Relaxed structures: R-3c NaNO3(10-14) on P63mc GaN(10-10)

2 cells of NaNO3(10-14) on 5 of GaN(10-10), with [1-210] along [0001]; the film is strained by +2.9% and +1.0% in the plane and +0.9% along its normal. The learned potential PET-MAD placed the film on the substrate, for up to three pairs of terminations. DFT then relaxed up to 6 Å on each side of the interface, with the rest of the substrate held and the rest of the film rigid, and the same atoms of each slab alone.

The strained slab of R-3c NaNO3(10-14) alone (28 N, 28 Na and 84 O atoms), relaxed in r2SCAN+rVV10:
140
Lattice="0 5.1828 0 -15.9118 0 0 0 0 33.6" pbc="T T F"
O -15.019 2.836 7.187
O -7.064 2.834 7.185
O -11.024 4.148 7.177
O -3.07 4.149 7.18
O -11.845 2.249 7.823
O -3.888 2.246 7.823
Na -13.836 0.904 7.942
Na -9.856 0.901 7.948
Na -5.88 0.905 7.942
Na -1.899 0.9 7.948
N -15.822 3.477 7.879
N -11.839 3.507 7.856
N -7.867 3.478 7.876
N -3.885 3.504 7.855
O -15.817 4.734 7.863
O -7.862 4.737 7.863
O -8.702 2.875 8.603
O -0.746 2.875 8.603
O -12.677 4.108 8.582
O -4.719 4.11 8.582
O -10.307 0.216 10.131
O -2.35 0.214 10.131
O -14.299 1.541 10.139
O -6.342 1.542 10.139
N -3.147 0.867 10.847
O -11.112 2.117 10.799
O -3.156 2.117 10.801
Na -13.076 3.495 10.811
Na -9.103 3.468 10.843
Na -5.12 3.496 10.811
Na -1.147 3.467 10.843
N -15.087 0.899 10.872
N -11.101 0.867 10.851
N -7.133 0.901 10.87
O -15.06 4.83 10.886
O -7.104 4.831 10.887
O -11.894 0.256 11.607
O -3.937 0.257 11.607
O -15.91 1.516 11.588
O -7.954 1.517 11.588
O -13.604 2.866 12.989
O -5.648 2.866 12.989
O -9.482 4.136 13.073
O -1.526 4.136 13.073
O -10.396 2.248 13.716
O -2.44 2.248 13.716
Na -12.281 0.891 13.831
Na -8.296 0.892 13.83
Na -4.325 0.891 13.831
Na -0.34 0.892 13.83
N -14.277 3.467 13.841
N -10.275 3.496 13.815
N -6.321 3.467 13.841
N -2.319 3.496 13.815
O -14.168 4.709 13.93
O -6.212 4.709 13.93
O -15.066 2.834 14.588
O -7.11 2.834 14.588
O -10.961 4.097 14.665
O -3.005 4.097 14.665
O -8.895 0.274 15.959
O -0.939 0.274 15.959
O -12.729 1.545 16.042
O -4.773 1.545 16.042
O -13.643 4.84 16.685
O -5.687 4.84 16.685
N -13.523 0.904 16.785
N -9.569 0.876 16.811
N -5.567 0.904 16.785
N -1.613 0.876 16.811
Na -15.529 3.483 16.8
Na -11.544 3.483 16.8
Na -7.573 3.483 16.8
Na -3.588 3.483 16.8
O -9.459 2.118 16.9
O -1.503 2.118 16.9
O -10.358 0.242 17.558
O -2.402 0.242 17.558
O -14.209 1.505 17.634
O -6.253 1.505 17.634
O -12.143 2.866 18.928
O -4.187 2.866 18.928
O -8.021 4.136 19.011
O -0.065 4.136 19.011
O -8.935 2.248 19.654
O -0.979 2.248 19.654
Na -14.792 0.892 19.769
Na -10.82 0.891 19.769
Na -6.836 0.892 19.769
Na -2.864 0.891 19.769
N -12.816 3.467 19.78
N -8.815 3.496 19.754
N -4.86 3.467 19.78
N -0.859 3.496 19.754
O -12.707 4.709 19.869
O -4.751 4.709 19.869
O -13.605 2.834 20.527
O -5.65 2.834 20.527
O -9.5 4.097 20.604
O -1.544 4.097 20.604
O -15.135 0.257 22.006
O -7.179 0.257 22.006
O -11.191 1.512 22.003
O -3.235 1.512 22.003
N -7.995 0.87 22.727
N -0.04 0.87 22.727
O -8.025 2.12 22.716
O -0.069 2.12 22.716
N -11.985 0.897 22.75
N -4.029 0.897 22.75
Na -13.984 3.486 22.762
Na -10.006 3.459 22.788
Na -6.028 3.486 22.762
Na -2.05 3.459 22.788
O -11.971 4.832 22.794
O -4.015 4.832 22.794
O -8.782 0.229 23.459
O -0.826 0.229 23.459
O -12.792 1.54 23.459
O -4.836 1.54 23.459
O -10.393 2.857 25.023
O -2.437 2.857 25.023
O -14.364 4.064 25.016
O -6.408 4.064 25.016
Na -13.215 0.877 25.654
Na -9.239 0.858 25.657
Na -5.259 0.877 25.654
Na -1.283 0.858 25.657
N -15.204 3.469 25.743
N -7.248 3.469 25.743
O -15.215 2.212 25.764
O -7.259 2.212 25.764
N -11.227 3.447 25.76
N -3.272 3.447 25.76
O -11.233 4.704 25.793
O -3.277 4.704 25.793
O -12.026 2.795 26.444
O -4.071 2.795 26.444
O -8.048 4.116 26.43
O -0.092 4.116 26.43
